Relaxed surfaces of BaPd3P2 (C2/m)

Miller indices refer to the conventional cell with roughly a = 14.8 Å, b = 4.1 Å, c = 8.3 Å, beta = 113.8°. A slab's termination, or an adsorbate's site, needn't be the most stable one. Unless it was free, the lattice is the bulk crystal's, which may come from another functional.

A (001) slab (4 Ba, 8 P and 12 Pd atoms), relaxed in r2SCAN:
24
Lattice="4.1451 0 0 -2.0726 7.4927 0 0 0 30.1132" pbc="T T F"
Ba -0.001 5.331 8.228
P 2.073 2.999 9.173
P 2.072 7.095 9.864
Pd 2.072 0.818 10.081
Pd 0 2.902 10.442
Pd 2.072 4.807 10.697
Pd -0.001 6.058 11.873
Pd -0.002 0.449 12.107
Pd 2.073 2.641 12.51
P 0 3.855 12.666
P 2.071 0.42 13.301
Ba 2.073 5.571 14.64
Ba 0 1.922 15.473
P 0.002 7.073 16.812
P 2.073 3.637 17.448
Pd 0 4.852 17.603
Pd 2.074 7.044 18.006
Pd 2.073 1.434 18.241
Pd 0.001 2.686 19.416
Pd 2.073 4.591 19.671
Pd 0 6.674 20.032
P 0 0.398 20.25
P -0.001 4.494 20.94
Ba 2.074 2.162 21.885

A (20-1) slab (4 Ba, 8 P and 12 Pd atoms), relaxed in r2SCAN:
24
Lattice="4.1451 0 0 2.0726 8.5914 0 0 0 28.4643" pbc="T T F"
P 2.073 3.431 8.357
Pd 4.145 4.336 8.386
Pd 2.073 5.836 9.158
Ba 4.145 0.996 9.288
P 4.145 6.664 9.563
Pd 2.073 3.254 10.708
Pd 4.145 4.889 11.113
P 2.073 1.381 12.003
Ba 2.073 7.246 12.329
Pd 4.145 2.42 12.718
P 4.145 4.825 13.366
Pd 2.073 3.976 14.078
Pd 2.073 1.069 14.386
P 4.145 0.219 15.099
Pd 4.145 2.624 15.746
Ba 4.145 6.389 16.135
P 2.073 3.663 16.461
Pd 4.145 0.155 17.351
Pd 2.073 1.791 17.757
P 2.073 6.972 18.902
Ba 4.145 4.048 19.177
Pd 4.145 7.8 19.306
Pd 4.145 0.708 20.078
P 2.073 1.613 20.107

A (100) slab (4 Ba, 8 P and 12 Pd atoms), relaxed in r2SCAN:
24
Lattice="4.1451 0 0 0 8.3068 0 0 0 28.756" pbc="T T F"
P 0 2.899 8.123
Pd 2.073 2.098 8.57
Pd 0 0.506 9.23
Ba 2.073 5.449 9.274
P 2.073 0.238 10.117
Pd 0 3.07 10.427
Pd 2.073 2.022 11.68
P 0 4.841 11.82
Ba 0 7.87 12.59
Pd 2.073 4.845 12.965
Pd 0 3.01 13.49
P 2.073 1.926 13.967
P 2.073 6.381 14.789
Pd 0 5.297 15.266
Pd 2.073 3.462 15.791
Ba 0 0.437 16.166
P 0 3.466 16.936
Pd 2.073 6.285 17.076
Pd 0 5.237 18.329
P 2.073 8.069 18.639
Ba 2.073 2.858 19.482
Pd 0 7.8 19.526
Pd 2.073 6.209 20.186
P 0 5.408 20.633

A (10-1) slab (6 Ba, 12 P and 18 Pd atoms), relaxed in r2SCAN:
36
Lattice="4.1451 0 0 0 13.8168 0 0 0 29.4888" pbc="T T F"
Ba 0 1.853 8.236
P 2.073 4.239 8.432
Pd 0 5.234 8.504
Pd 2.073 6.127 10
P 2.073 0.599 10.382
Pd 2.073 2.91 10.528
P 0 6.862 10.586
Pd 0 4.508 11.099
Pd 0 1.164 11.489
Ba 2.073 9.429 11.868
Pd 2.073 13.024 12.261
P 0 11.904 12.482
P 0 3.148 12.923
Pd 2.073 2.034 13.277
Ba 2.073 5.778 13.367
Pd 0 13.75 14.146
P 0 8.24 14.299
Pd 0 10.557 14.405
Pd 2.073 12.087 15.084
P 2.073 0.587 15.19
Pd 2.073 8.893 15.342
Ba 0 3.049 16.122
Pd 0 6.793 16.211
P 2.073 5.679 16.566
P 2.073 10.739 17.007
Pd 0 9.62 17.228
Ba 0 13.214 17.621
Pd 2.073 7.663 18
Pd 2.073 4.318 18.39
P 2.073 1.965 18.903
Pd 0 5.917 18.961
P 0 8.228 19.107
Pd 0 2.7 19.489
Pd 2.073 3.593 20.985
P 0 4.588 21.057
Ba 2.073 6.974 21.253
